Relaxed structures from a DFT study of Si on W's site at the 1/2⟨111⟩ edge dislocation in W (Im-3m)

They can include metastable forms and reference structures, such as a clean host or a free molecule. Learned potentials proposed many of the starting structures, and made any amorphous part.

The defect in the dipole's cell (SiW608), relaxed in PBEsol with the first 429 atoms held:
609
Lattice="39.8148 0 0 0.4843 31.2347 -2.5757 0 0 7.7272" pbc="T T T"
W 0.711 15.689 -1.291
W 3.355 15.82 -1.294
W 16.659 15.759 -1.286
W 6.01 15.929 -1.294
W 14.012 15.882 -1.284
W 8.679 15.984 -1.291
W 11.351 15.967 -1.287
W 27.293 19.743 -1.307
W 29.903 19.706 -1.28
W 32.508 19.807 -1.268
W 24.691 19.888 -1.308
W 22.074 20.048 -1.298
W 35.114 19.969 -1.275
W 37.748 20.111 -1.284
W 0.592 20.234 -1.29
W 19.429 20.182 -1.291
W 3.272 20.339 -1.292
W 16.762 20.297 -1.286
W 5.967 20.417 -1.292
W 11.377 20.444 -1.288
W 14.076 20.389 -1.286
W 8.672 20.455 -1.29
W 28.317 24.322 -1.302
W 25.301 24.433 -1.316
W 34.634 24.493 -1.264
W 22.467 24.559 -1.307
W 37.432 24.606 -1.277
W 0.388 24.712 -1.285
W 19.688 24.675 -1.297
W 3.152 24.807 -1.289
W 16.925 24.777 -1.291
W 5.909 24.88 -1.291
W 8.663 24.918 -1.29
W 11.415 24.911 -1.289
W 14.168 24.861 -1.289
W 28.538 28.661 -1.29
W 31.413 28.692 -1.287
W 25.661 28.755 -1.287
W 34.294 28.822 -1.287
W 22.781 28.905 -1.29
W 19.92 29.047 -1.291
W 37.164 28.962 -1.287
W 40.011 29.091 -1.287
W 3.028 29.21 -1.289
W 17.08 29.177 -1.29
W 5.849 29.31 -1.29
W 14.257 29.289 -1.29
W 8.653 29.368 -1.291
W 11.45 29.361 -1.29
W 31.744 24.36 -1.244
W 5.374 9.097 -0.057
W 7.901 9.272 -0.063
W 26.541 22.045 -0.076
W 0.574 0.068 -0.001
W 17.627 0.074 -0.002
W 3.426 0.197 -0.001
W 14.772 0.211 -0.003
W 6.273 0.311 -0.003
W 11.928 0.324 0
W 9.102 0.365 -0.002
W 37.372 4.295 -0.003
W 0.37 4.408 -0.006
W 3.21 4.536 -0.01
W 14.991 4.553 0.006
W 6.105 4.687 -0.01
W 12.079 4.715 -0.001
W 9.093 4.819 0
W 37.193 8.722 -0.002
W 39.901 8.827 -0.008
W 2.76 8.949 -0.023
W 10.375 9.293 0.041
W 37.052 13.234 0.002
W 39.701 13.363 0
W 2.523 13.502 -0.004
W 5.157 13.643 -0.005
W 7.801 13.742 -0.004
W 13.098 13.666 0.002
W 10.452 13.753 0
W 34.318 17.644 0.003
W 36.952 17.787 0.001
W 18.472 17.949 0.001
W 39.592 17.923 -0.003
W 2.43 18.047 -0.005
W 5.097 18.148 -0.005
W 15.82 18.071 0.002
W 7.779 18.21 -0.003
W 10.468 18.217 0
W 13.151 18.166 0.002
W 29.042 21.943 -0.008
W 23.981 22.227 -0.038
W 34.084 22.199 0.041
W 36.724 22.337 0.015
W 21.334 22.366 -0.014
W 18.644 22.481 -0.005
W 39.41 22.452 0.003
W 2.308 22.552 -0.002
W 5.031 22.632 -0.004
W 15.933 22.578 -0.001
W 7.758 22.681 -0.003
W 10.486 22.687 -0.001
W 13.212 22.651 0
W 27.516 26.477 0.012
W 30.499 26.459 -0.01
W 24.566 26.638 -0.007
W 33.462 26.607 0.008
W 21.699 26.785 -0.009
W 36.336 26.751 0.008
W 18.875 26.91 -0.005
W 39.164 26.873 0.003
W 2.158 26.983 0
W 16.072 27.02 -0.002
W 4.952 27.076 -0.002
W 7.733 27.134 -0.003
W 10.508 27.145 -0.002
W 13.285 27.104 -0.001
W 33.269 30.965 0
W 36.119 31.087 -0.002
W 38.972 31.217 -0.001
W 12.895 9.13 0.063
W 31.534 22.019 0.076
W 7.845 6.914 1.249
W 36.509 2.071 1.286
W 39.346 2.193 1.285
W 2.385 2.325 1.284
W 13.895 2.44 1.286
W 5.261 2.468 1.286
W 8.141 2.579 1.282
W 11.014 2.568 1.288
W 36.365 6.465 1.286
W 39.13 6.564 1.281
W 2.091 6.674 1.271
W 4.908 6.789 1.259
W 14.248 6.765 1.31
W 11.331 6.902 1.325
W 36.219 10.936 1.29
W 38.894 11.047 1.287
W 1.731 11.175 1.279
W 4.355 11.326 1.27
W 14.775 11.3 1.302
W 6.958 11.479 1.267
W 9.565 11.543 1.288
W 12.173 11.461 1.306
W 36.124 15.464 1.291
W 38.766 15.598 1.287
W 1.592 15.734 1.284
W 14.896 15.844 1.292
W 4.239 15.86 1.281
W 12.24 15.945 1.29
W 6.899 15.955 1.283
W 9.57 15.986 1.287
W 28.16 19.714 1.275
W 30.771 19.728 1.302
W 25.556 19.831 1.266
W 33.374 19.86 1.307
W 22.949 19.998 1.275
W 35.988 20.02 1.298
W 20.313 20.139 1.283
W 38.631 20.154 1.289
W 1.483 20.271 1.284
W 17.653 20.261 1.288
W 4.169 20.369 1.283
W 6.868 20.435 1.285
W 12.278 20.431 1.289
W 14.973 20.361 1.29
W 9.574 20.457 1.287
W 29.625 24.324 1.299
W 26.275 24.381 1.25
W 32.724 24.407 1.321
W 23.402 24.52 1.266
W 35.573 24.531 1.308
W 20.612 24.637 1.277
W 38.357 24.643 1.295
W 1.309 24.746 1.289
W 17.845 24.745 1.283
W 4.072 24.835 1.286
W 15.086 24.836 1.286
W 6.828 24.898 1.285
W 9.58 24.921 1.286
W 12.332 24.899 1.287
W 26.622 28.713 1.289
W 29.496 28.659 1.29
W 32.372 28.73 1.287
W 23.739 28.855 1.287
W 35.253 28.87 1.289
W 20.871 29.001 1.285
W 38.115 29.006 1.289
W 1.141 29.131 1.288
W 18.025 29.135 1.285
W 3.97 29.246 1.286
W 6.786 29.336 1.285
W 12.383 29.343 1.285
W 15.196 29.255 1.286
W 9.586 29.374 1.285
W 3.644 8.994 2.544
W 6.228 9.16 2.504
W 8.746 9.3 2.54
W 27.375 21.99 2.507
W 24.843 22.174 2.525
W 18.579 0.028 2.575
W 1.525 0.112 2.575
W 4.377 0.238 2.574
W 15.724 0.166 2.573
W 7.218 0.338 2.571
W 12.874 0.291 2.574
W 10.042 0.362 2.574
W 35.505 4.226 2.575
W 38.308 4.331 2.572
W 1.313 4.449 2.568
W 4.167 4.583 2.566
W 7.089 4.737 2.574
W 13.058 4.661 2.581
W 10.076 4.81 2.566
W 38.098 8.755 2.572
W 0.982 8.865 2.564
W 13.754 9.07 2.625
W 11.222 9.255 2.642
W 37.936 13.276 2.577
W 0.766 13.408 2.574
W 3.401 13.55 2.571
W 13.976 13.623 2.578
W 6.037 13.683 2.571
W 11.336 13.732 2.577
W 8.685 13.758 2.573
W 32.56 17.559 2.578
W 35.196 17.692 2.578
W 37.831 17.834 2.575
W 19.353 17.905 2.576
W 0.66 17.966 2.572
W 16.705 18.033 2.577
W 3.317 18.084 2.57
W 14.043 18.138 2.578
W 5.99 18.174 2.571
W 8.675 18.219 2.573
W 11.364 18.205 2.576
W 29.852 21.943 2.608
W 32.369 22.081 2.645
W 34.953 22.248 2.605
W 22.222 22.323 2.556
W 19.544 22.444 2.569
W 37.614 22.377 2.585
W 0.498 22.487 2.577
W 16.838 22.548 2.574
W 3.215 22.581 2.572
W 14.12 22.63 2.576
W 5.939 22.653 2.572
W 8.667 22.688 2.573
W 11.395 22.68 2.575
W 28.518 26.434 2.583
W 31.505 26.505 2.575
W 25.536 26.583 2.568
W 22.649 26.739 2.566
W 34.427 26.659 2.583
W 37.282 26.793 2.581
W 19.814 26.871 2.57
W 40.102 26.911 2.577
W 3.09 27.016 2.574
W 17.005 26.986 2.572
W 5.88 27.1 2.573
W 8.658 27.144 2.573
W 11.433 27.137 2.574
W 14.212 27.08 2.574
W 34.218 31.004 2.575
W 37.07 31.13 2.574
W 3.022 6.712 3.841
W 5.87 6.835 3.829
W 5.223 11.382 3.842
W 7.826 11.514 3.846
W 26.424 19.783 3.842
W 23.821 19.945 3.847
W 27.263 24.342 3.824
W 24.346 24.479 3.839
W 21.538 24.598 3.849
W 34.625 1.996 3.863
W 37.454 2.111 3.861
W 0.48 2.236 3.86
W 3.342 2.372 3.86
W 14.856 2.39 3.862
W 6.223 2.512 3.862
W 11.973 2.532 3.86
W 9.099 2.584 3.859
W 37.286 6.497 3.86
W 0.238 6.599 3.854
W 8.96 6.919 3.85
W 12.319 6.864 3.899
W 37.113 10.971 3.865
W 39.78 11.088 3.86
W 2.609 11.222 3.852
W 13.041 11.413 3.883
W 10.437 11.53 3.874
W 34.358 15.382 3.868
W 37.005 15.508 3.865
W 39.646 15.643 3.862
W 2.473 15.778 3.858
W 15.778 15.802 3.867
W 5.124 15.897 3.857
W 13.127 15.916 3.867
W 7.788 15.974 3.86
W 10.46 15.981 3.864
W 29.031 19.7 3.86
W 31.639 19.763 3.882
W 34.242 19.916 3.879
W 21.195 20.095 3.856
W 36.866 20.067 3.87
W 18.542 20.222 3.863
W 39.518 20.195 3.863
W 2.377 20.306 3.859
W 15.868 20.331 3.865
W 5.068 20.395 3.859
W 7.77 20.447 3.861
W 13.178 20.412 3.865
W 10.476 20.453 3.863
W 30.748 24.329 3.899
W 33.686 24.453 3.89
W 36.505 24.568 3.879
W 18.767 24.71 3.857
W 39.28 24.678 3.868
W 2.231 24.778 3.863
W 16.005 24.808 3.861
W 4.99 24.859 3.861
W 7.746 24.911 3.861
W 10.498 24.919 3.862
W 13.25 24.882 3.862
W 27.58 28.676 3.862
W 30.454 28.664 3.868
W 24.7 28.804 3.863
W 33.333 28.774 3.864
W 36.209 28.917 3.865
W 21.824 28.954 3.861
W 39.063 29.049 3.864
W 18.971 29.092 3.86
W 2.086 29.171 3.863
W 16.137 29.217 3.861
W 4.91 29.28 3.861
W 13.319 29.319 3.861
W 7.72 29.356 3.861
W 10.518 29.371 3.861
W 16.676 0.12 5.149
W 5.325 0.277 5.149
W 13.822 0.253 5.149
W 8.161 0.356 5.148
W 36.438 4.259 5.149
W 39.246 4.369 5.146
W 2.259 4.491 5.142
W 5.133 4.634 5.141
W 11.078 4.768 5.137
W 39.001 8.79 5.146
W 1.873 8.905 5.135
W 4.513 9.043 5.108
W 7.064 9.223 5.073
W 1.645 13.455 5.149
W 4.278 13.598 5.146
W 6.918 13.717 5.147
W 38.711 17.879 5.149
W 1.544 18.008 5.147
W 4.206 18.118 5.146
W 6.884 18.195 5.147
W 28.222 21.951 5.107
W 25.703 22.115 5.086
W 23.107 22.277 5.124
W 20.442 22.406 5.141
W 17.742 22.515 5.148
W 4.122 22.608 5.147
W 6.848 22.669 5.148
W 29.501 26.424 5.149
W 23.604 26.691 5.143
W 20.755 26.829 5.144
W 17.939 26.949 5.147
W 6.806 27.119 5.148
W 9.583 27.148 5.149
W 15.141 27.052 5.149
W 39.438 0.025 5.15
W 2.475 0.155 5.151
W 10.984 0.347 5.151
W 14.028 4.606 5.156
W 8.095 4.783 5.159
W 12.057 9.2 5.225
W 9.556 9.3 5.156
W 36.167 13.195 5.154
W 38.819 13.319 5.152
W 14.854 13.577 5.154
W 12.218 13.703 5.154
W 9.568 13.762 5.15
W 33.439 17.599 5.154
W 36.074 17.739 5.153
W 17.589 17.992 5.153
W 14.932 18.106 5.154
W 9.572 18.221 5.15
W 12.259 18.189 5.153
W 30.696 21.97 5.212
W 33.223 22.145 5.207
W 35.836 22.293 5.172
W 38.511 22.415 5.157
W 1.403 22.52 5.151
W 15.027 22.606 5.151
W 9.577 22.69 5.15
W 12.304 22.668 5.151
W 26.515 26.529 5.15
W 32.489 26.555 5.159
W 35.384 26.706 5.16
W 38.225 26.834 5.155
W 1.223 26.947 5.152
W 4.022 27.047 5.15
W 12.358 27.123 5.15
W 32.322 30.931 5.152
W 35.168 31.045 5.15
W 38.021 31.173 5.15
W 35.567 2.032 6.438
W 38.399 2.151 6.436
W 1.431 2.28 6.436
W 15.814 2.339 6.439
W 4.301 2.42 6.437
W 12.933 2.49 6.436
W 7.182 2.55 6.436
W 10.057 2.582 6.439
W 38.208 6.53 6.435
W 1.163 6.636 6.426
W 3.961 6.749 6.413
W 6.849 6.882 6.393
W 38.005 11.008 6.439
W 0.849 11.131 6.433
W 3.483 11.273 6.424
W 6.089 11.435 6.417
W 8.694 11.537 6.429
W 35.241 15.422 6.443
W 37.886 15.553 6.44
W 13.293 6.811 6.466
W 10.273 6.922 6.451
W 13.906 11.357 6.457
W 11.304 11.501 6.455
W 19.299 15.621 -1.288
W 26.239 4.123 0.003
W 29.003 4.104 -0.001
W 31.786 4.124 0.001
W 23.459 4.2 -0.001
W 34.571 4.196 -0.001
W 20.663 4.298 0.003
W 17.844 4.416 0.005
W 23.585 8.639 -0.015
W 26.294 8.575 0
W 29.008 8.553 0.007
W 31.742 8.574 0.001
W 34.471 8.634 0.002
W 20.859 8.729 0.004
W 18.16 8.838 0.005
W 15.49 8.968 0.027
W 29.015 13.013 -0.002
W 31.709 13.046 0.002
W 23.667 13.13 -0.007
W 26.339 13.052 -0.001
W 34.388 13.123 0.002
W 21.01 13.248 -0.003
W 18.366 13.382 -0.001
W 15.732 13.527 0.002
W 26.378 17.54 -0.005
W 29.027 17.479 -0.001
W 31.679 17.525 0.002
W 23.743 17.665 -0.004
W 21.111 17.813 -0.002
W 27.61 30.898 -0.002
W 30.435 30.886 0.001
W 24.773 30.992 0.002
W 21.92 31.125 0
W 25.276 1.932 1.289
W 28.077 1.873 1.287
W 30.873 1.889 1.287
W 22.459 2.028 1.29
W 33.684 1.963 1.288
W 19.626 2.155 1.29
W 16.771 2.291 1.288
W 28.098 6.326 1.288
W 30.847 6.334 1.289
W 22.593 6.438 1.29
W 25.347 6.367 1.288
W 33.603 6.384 1.289
W 19.834 6.535 1.293
W 17.061 6.646 1.301
W 25.418 10.827 1.284
W 28.119 10.789 1.286
W 30.822 10.794 1.289
W 33.526 10.846 1.29
W 22.729 10.913 1.285
W 20.057 11.02 1.286
W 17.403 11.148 1.293
W 25.47 15.32 1.282
W 28.136 15.261 1.284
W 30.806 15.267 1.288
W 33.472 15.345 1.292
W 22.818 15.44 1.284
W 20.179 15.574 1.287
W 17.539 15.713 1.29
W 27.158 4.114 2.579
W 29.933 4.102 2.577
W 32.713 4.144 2.576
W 24.384 4.166 2.574
W 21.603 4.268 2.579
W 18.785 4.375 2.58
W 15.948 4.506 2.583
W 24.475 8.615 2.574
W 27.186 8.563 2.588
W 29.924 8.555 2.574
W 32.651 8.59 2.58
W 21.77 8.696 2.569
W 35.381 8.661 2.576
W 19.058 8.8 2.582
W 16.377 8.921 2.593
W 27.229 13.03 2.575
W 29.916 13.02 2.576
W 24.552 13.103 2.569
W 32.604 13.066 2.578
W 21.898 13.202 2.572
W 35.278 13.158 2.579
W 19.246 13.338 2.574
W 16.609 13.478 2.577
W 27.261 17.509 2.571
W 29.913 17.485 2.576
W 24.621 17.62 2.572
W 21.989 17.764 2.573
W 28.553 30.882 2.576
W 31.376 30.905 2.578
W 25.721 30.954 2.576
W 22.872 31.079 2.578
W 20.018 31.218 2.575
W 26.211 1.905 3.864
W 29.006 1.874 3.863
W 31.808 1.907 3.863
W 23.4 1.991 3.865
W 20.572 2.112 3.866
W 17.726 2.244 3.865
W 26.266 6.343 3.861
W 29.01 6.327 3.864
W 31.763 6.347 3.866
W 23.528 6.426 3.874
W 34.523 6.407 3.864
W 20.753 6.499 3.865
W 17.99 6.61 3.874
W 15.193 6.724 3.884
W 26.316 10.814 3.857
W 29.016 10.781 3.862
W 31.722 10.805 3.866
W 23.634 10.868 3.867
W 34.425 10.873 3.866
W 20.946 10.984 3.859
W 18.287 11.101 3.868
W 15.649 11.247 3.875
W 26.356 15.294 3.859
W 29.024 15.252 3.861
W 31.697 15.287 3.865
W 23.701 15.398 3.858
W 21.058 15.529 3.862
W 18.419 15.667 3.865
W 22.664 8.667 5.148
W 25.444 13.073 5.147
W 22.776 13.173 5.146
W 20.127 13.292 5.149
W 28.144 17.489 5.148
W 25.499 17.576 5.147
W 22.866 17.715 5.148
W 26.666 30.92 5.15
W 25.312 4.144 5.152
W 28.087 4.099 5.154
W 30.859 4.111 5.152
W 22.526 4.226 5.151
W 33.642 4.168 5.152
W 19.725 4.336 5.155
W 16.898 4.46 5.159
Si 25.386 8.59 5.152
W 28.111 8.556 5.153
W 30.828 8.562 5.155
W 33.565 8.61 5.153
W 36.285 8.691 5.152
W 19.962 8.762 5.152
W 17.264 8.878 5.164
W 14.618 9.017 5.187
W 28.126 13.025 5.151
W 30.814 13.03 5.153
W 33.497 13.093 5.154
W 17.487 13.43 5.151
W 30.795 17.498 5.153
W 20.233 17.858 5.151
W 29.492 30.879 5.152
W 23.823 31.035 5.153
W 20.967 31.17 5.152
W 27.144 1.885 6.44
W 29.941 1.877 6.439
W 32.745 1.933 6.439
W 24.34 1.96 6.441
W 21.519 2.072 6.442
W 18.677 2.198 6.442
W 27.168 6.347 6.432
W 29.931 6.324 6.442
W 24.43 6.383 6.443
W 32.682 6.365 6.439
W 35.444 6.434 6.439
W 21.679 6.472 6.442
W 18.913 6.571 6.446
W 27.203 10.781 6.428
W 29.92 10.788 6.442
W 32.624 10.822 6.44
W 21.84 10.942 6.437
W 24.518 10.858 6.439
W 35.323 10.904 6.442
W 19.171 11.059 6.439
W 16.524 11.195 6.448
W 27.245 15.274 6.435
W 29.916 15.256 6.439
W 32.585 15.312 6.443
W 24.584 15.357 6.434
W 21.94 15.481 6.437
W 16.13 6.685 6.456

The defect in the perfect supercell (SiW215), relaxed in PBEsol with the first 40 atoms held:
216
Lattice="21.8559 0 0 10.9279 20.0759 3.8636 0 0 7.7272" pbc="T T T"
W 13.66 0 0
W 14.571 0 2.576
W 14.571 8.923 2.576
W 9.107 13.384 2.576
W 11.839 13.384 2.576
W 14.571 13.384 2.576
W 17.303 13.384 2.576
W 13.66 2.231 3.864
W 13.66 6.692 3.864
W 13.66 11.153 3.864
W 21.856 15.615 3.864
W 24.588 15.615 3.864
W 27.32 15.615 3.864
W 12.749 0 5.152
W 12.749 8.923 5.152
W 10.017 13.384 5.152
W 12.749 13.384 5.152
W 15.481 13.384 5.152
W 18.213 13.384 5.152
W 23.677 17.845 5.152
W 26.409 17.845 5.152
W 11.839 11.153 6.439
W 14.571 11.153 6.439
W 20.035 15.615 6.439
W 22.767 15.615 6.439
W 25.499 15.615 6.439
W 28.231 15.615 6.439
W 13.66 8.923 7.727
W 10.928 13.384 7.727
W 13.66 13.384 7.727
W 16.392 13.384 7.727
W 24.588 17.845 7.727
W 12.749 11.153 9.015
W 15.481 11.153 9.015
W 20.945 15.615 9.015
W 23.677 15.615 9.015
W 26.409 15.615 9.015
W 29.141 15.615 9.015
W 22.767 17.845 10.303
W 25.499 17.845 10.303
W 0 0.002 0
W 2.733 0.004 0.002
W 5.464 0.002 0.003
W 8.194 0.003 0
W 10.927 0.001 0
W 16.394 0.002 0.001
W 19.128 0.004 0.001
W 1.822 2.225 1.295
W 4.539 2.246 1.283
W 7.284 2.229 1.292
W 10.013 2.233 1.287
W 12.75 2.231 1.289
W 15.482 2.232 1.288
W 18.219 2.234 1.288
W 20.954 2.237 1.289
W 7.284 6.691 1.29
W 10.014 6.689 1.286
W 12.75 6.692 1.289
W 15.482 6.692 1.288
W 18.218 6.69 1.287
W 20.952 6.687 1.288
W 23.678 6.692 1.289
W 0.915 0.008 2.575
W 3.646 0.002 2.581
W 6.366 0.009 2.577
W 9.104 0.001 2.577
W 11.838 0.001 2.575
W 17.305 0.002 2.577
W 20.039 0.004 2.576
W 3.646 4.461 2.578
W 6.364 4.461 2.582
W 9.102 4.461 2.576
W 11.838 4.461 2.576
W 14.571 4.462 2.577
W 17.307 4.461 2.572
W 20.039 4.462 2.579
W 22.782 4.461 2.564
W 6.366 8.914 2.575
W 9.104 8.921 2.576
W 11.838 8.921 2.576
W 17.305 8.921 2.576
W 20.039 8.92 2.574
W 22.77 8.915 2.571
W 25.5 8.921 2.578
W 20.035 13.384 2.575
W 22.767 13.382 2.576
W 28.23 13.382 2.576
W 2.732 2.236 3.867
W 5.465 2.232 3.865
W 8.193 2.233 3.865
W 10.927 2.232 3.864
W 16.394 2.232 3.864
W 19.128 2.234 3.864
W 21.857 2.231 3.867
W 5.465 6.692 3.861
W 8.193 6.689 3.864
W 10.926 6.691 3.864
W 16.394 6.691 3.863
W 19.128 6.69 3.863
W 21.857 6.691 3.863
W 24.589 6.687 3.862
W 24.587 11.146 3.862
W 8.194 11.151 3.863
W 10.928 11.152 3.864
W 16.392 11.153 3.864
W 19.126 11.152 3.864
W 21.856 11.153 3.865
W 27.319 11.152 3.862
W 10.929 15.616 3.865
W 13.66 15.616 3.864
W 16.392 15.616 3.864
W 19.123 15.616 3.865
W 30.053 15.616 3.864
W 7.282 4.46 5.149
W 20.957 4.462 5.146
W 23.676 4.462 5.149
W 23.675 8.921 5.146
W 26.409 13.383 5.15
W 1.821 0.003 5.151
W 4.551 0.008 5.157
W 7.282 0.003 5.153
W 10.016 0.001 5.151
W 15.483 0.001 5.152
W 18.217 0.002 5.152
W 20.954 0.009 5.153
W 4.54 4.462 5.165
W 10.013 4.462 5.156
W 12.75 4.461 5.151
W 15.483 4.462 5.151
W 18.218 4.462 5.152
W 7.281 8.919 5.152
W 10.015 8.921 5.151
W 15.483 8.921 5.152
W 18.216 8.922 5.151
W 20.955 8.914 5.151
W 26.406 8.915 5.153
W 7.285 13.384 5.151
W 20.946 13.383 5.151
W 23.679 13.384 5.152
W 10.02 17.849 5.154
W 15.481 17.847 5.152
W 18.213 17.848 5.151
W 20.944 17.846 5.151
W 29.142 17.847 5.152
W 12.751 17.85 5.154
W 3.643 2.231 6.439
W 6.369 2.236 6.44
W 9.103 2.232 6.441
W 11.838 2.231 6.44
W 14.571 2.231 6.439
W 17.307 2.234 6.441
W 20.037 2.232 6.438
W 22.782 2.247 6.45
W 3.644 6.698 6.433
W 6.367 6.686 6.439
W 9.102 6.689 6.44
W 11.838 6.691 6.44
W 14.571 6.692 6.439
W 17.308 6.69 6.441
W 20.037 6.694 6.436
W 22.782 6.677 6.445
W 6.372 11.15 6.437
W 25.498 11.149 6.438
W 9.106 11.152 6.439
W 17.304 11.153 6.439
W 20.035 11.151 6.44
W 22.767 11.152 6.439
W 9.107 15.615 6.44
W 11.839 15.616 6.441
W 14.569 15.615 6.439
W 17.302 15.616 6.44
Si 2.733 4.462 7.728
W 5.469 4.459 7.731
W 8.186 4.461 7.73
W 10.929 4.461 7.728
W 13.66 4.462 7.728
W 16.392 4.462 7.728
W 19.135 4.462 7.725
W 21.852 4.464 7.724
W 5.465 8.921 7.728
W 8.193 8.919 7.727
W 10.926 8.921 7.727
W 16.393 8.922 7.727
W 19.127 8.92 7.728
W 21.857 8.921 7.724
W 24.588 8.919 7.726
W 8.195 13.383 7.727
W 19.125 13.383 7.726
W 21.857 13.383 7.727
W 24.588 13.383 7.727
W 27.319 13.383 7.726
W 10.929 17.847 7.73
W 16.392 17.845 7.726
W 19.122 17.847 7.728
W 21.856 17.846 7.727
W 27.321 17.847 7.727
W 30.054 17.848 7.728
W 13.661 17.853 7.729
W 4.539 6.676 9.006
W 20.948 11.149 9.015
W 23.678 11.149 9.014
W 7.285 11.151 9.014
W 10.017 11.152 9.015
W 18.214 11.153 9.015
W 26.409 11.151 9.014
W 10.018 15.617 9.016
W 12.75 15.615 9.017
W 15.481 15.616 9.015
W 18.213 15.614 9.016
W 25.498 13.384 10.302
W 11.84 17.848 10.305
W 14.57 17.849 10.304
W 17.3 17.849 10.303
W 20.034 17.846 10.303
W 28.232 17.847 10.303
W 30.963 17.848 10.305
